Relaxed structures from a DFT study of C on B's site in BN (P63/mmc); at the measured lattice

They can include metastable forms, forms that only their symmetry keeps from distorting, and reference structures, such as a clean host or a free molecule. Many lattices were held, and may come from another functional. Learned potentials proposed many of the starting structures, and made any amorphous part.

A supercell with the defect (83 B, 1 C and 84 N atoms, net moment 1 μB), relaxed in HSE06:
168
Lattice="-8.764 6.5056 -6.661 -8.764 6.5056 6.661 8.764 6.5056 -6.661" pbc="T T T"
N 0 11.576 -11.658
B -1.255 12.293 -11.662
N -1.253 13.741 -11.662
B -6.26 9.395 -8.324
B -3.756 9.395 -8.318
B -1.252 9.396 -8.325
B 1.252 9.396 -8.327
B 3.756 9.396 -8.326
N -5.008 10.118 -8.324
N -2.504 10.118 -8.325
N 0 10.119 -8.326
N 2.504 10.118 -8.325
B -5.008 11.564 -8.327
B -2.504 11.564 -8.328
B 0 11.564 -8.327
N -6.26 12.287 -8.328
N -3.756 12.287 -8.329
N -1.252 12.287 -8.329
B -6.26 13.733 -8.328
B -3.756 13.733 -8.33
B -1.252 13.732 -8.329
N -5.008 14.455 -8.329
N -2.504 14.455 -8.33
B -5.008 15.901 -8.329
N -6.26 16.624 -8.328
N -6.259 5.072 -4.994
N -3.753 5.072 -4.993
N -1.246 5.072 -4.994
N 1.259 5.07 -4.996
N 3.768 5.058 -5.004
N 6.255 5.058 -5.005
B -7.512 5.794 -4.995
B -5.006 5.794 -4.993
B -2.5 5.794 -4.993
B 0.007 5.794 -4.995
B 2.514 5.787 -5
B 5.012 5.79 -5.004
N -7.512 7.241 -4.996
N -5.006 7.241 -4.992
N -2.499 7.241 -4.992
N 0.007 7.241 -4.996
N 2.512 7.235 -5
N 5.011 7.237 -5.002
B -8.766 7.963 -4.998
B -6.259 7.964 -4.994
B -3.753 7.963 -4.992
B -1.246 7.964 -4.994
B 1.261 7.963 -4.998
B 3.761 7.962 -5.001
B 6.261 7.962 -5.001
N -8.767 9.412 -5
N -6.259 9.41 -4.995
N -3.753 9.41 -4.992
N -1.246 9.41 -4.995
N 1.261 9.412 -4.999
N 3.761 9.409 -5
B -10.019 10.139 -5.001
B -7.512 10.132 -4.998
B -5.006 10.132 -4.994
B -2.499 10.132 -4.994
B 0.007 10.133 -4.998
B 2.513 10.139 -5.001
N -10.022 11.59 -5.004
N -7.514 11.579 -5
N -5.006 11.578 -4.996
N -2.499 11.578 -4.995
N 0.008 11.579 -5
B -8.766 12.302 -5.003
B -6.26 12.3 -4.998
B -3.753 12.3 -4.996
B -1.245 12.3 -4.998
N -8.778 13.746 -5.004
N -6.264 13.746 -4.999
N -3.753 13.746 -4.997
N -1.242 13.746 -4.998
B -10.03 14.471 -4.996
B -7.519 14.468 -5
B -5.008 14.468 -4.997
B -2.498 14.468 -4.997
N -10.015 15.913 -4.989
N -7.513 15.913 -4.996
N -5.006 15.914 -4.996
B -8.764 16.636 -4.993
B -6.259 16.636 -4.996
B -2.504 2.89 -1.664
B 0 2.89 -1.664
N -3.756 3.612 -1.663
N -1.252 3.613 -1.663
N 1.252 3.613 -1.664
B -6.26 5.059 -1.662
B -3.756 5.059 -1.66
B -1.252 5.059 -1.661
B 1.252 5.059 -1.665
N -7.512 5.781 -1.663
N -5.008 5.781 -1.657
N -2.504 5.781 -1.657
N 0 5.781 -1.662
B -7.512 7.227 -1.662
B -5.008 7.227 -1.653
B -2.504 7.228 -1.653
B 0 7.227 -1.662
N -8.764 7.95 -1.666
N -6.26 7.95 -1.658
N -3.756 7.95 -1.651
N 1.252 7.95 -1.665
N -1.252 7.95 -1.657
B -11.268 9.395 -1.668
B -8.764 9.396 -1.666
B -6.26 9.396 -1.66
B -3.756 9.395 -1.653
B -1.252 9.396 -1.66
B 1.252 9.396 -1.666
N -12.52 10.118 -1.667
N -10.016 10.118 -1.668
N -7.512 10.118 -1.664
N -5.008 10.118 -1.657
N -2.504 10.118 -1.657
N 0 10.119 -1.663
B -15.023 11.564 -1.666
B -12.52 11.564 -1.664
B -10.016 11.564 -1.666
B -7.512 11.564 -1.665
B -5.008 11.564 -1.661
B -2.504 11.564 -1.661
B 0 11.564 -1.664
N -13.772 12.287 -1.663
N -11.268 12.287 -1.663
N -8.764 12.287 -1.666
N -6.26 12.287 -1.664
N -3.756 12.287 -1.662
N -1.252 12.287 -1.663
B -13.771 13.733 -1.657
B -11.269 13.733 -1.657
B -8.764 13.733 -1.666
B -6.26 13.733 -1.666
B -3.756 13.733 -1.665
B -1.252 13.732 -1.665
N -15.024 14.455 -1.662
N -10.016 14.456 -1.663
N -7.512 14.456 -1.667
N -5.008 14.455 -1.666
N -2.504 14.455 -1.665
N -12.52 14.455 -1.645
N -2.502 2.904 1.661
B -3.753 3.628 1.665
N -6.247 5.085 1.657
N -3.753 5.073 1.672
B -7.503 5.796 1.658
B -4.993 5.807 1.665
B -2.513 5.807 1.665
N -7.492 7.24 1.658
N -4.968 7.26 1.675
N -2.537 7.26 1.675
B -8.75 7.962 1.662
B -6.239 7.966 1.666
N -11.263 9.409 1.665
N -8.757 9.408 1.666
N -6.254 9.407 1.673
N -3.753 9.367 1.675
B -12.517 10.131 1.666
B -10.01 10.131 1.666
B -7.505 10.13 1.669
B -4.998 10.115 1.666
B -2.507 10.116 1.665
C -3.753 7.964 1.775
N -7.512 5.781 4.996
B -7.512 7.227 4.996
N -8.764 7.95 4.996
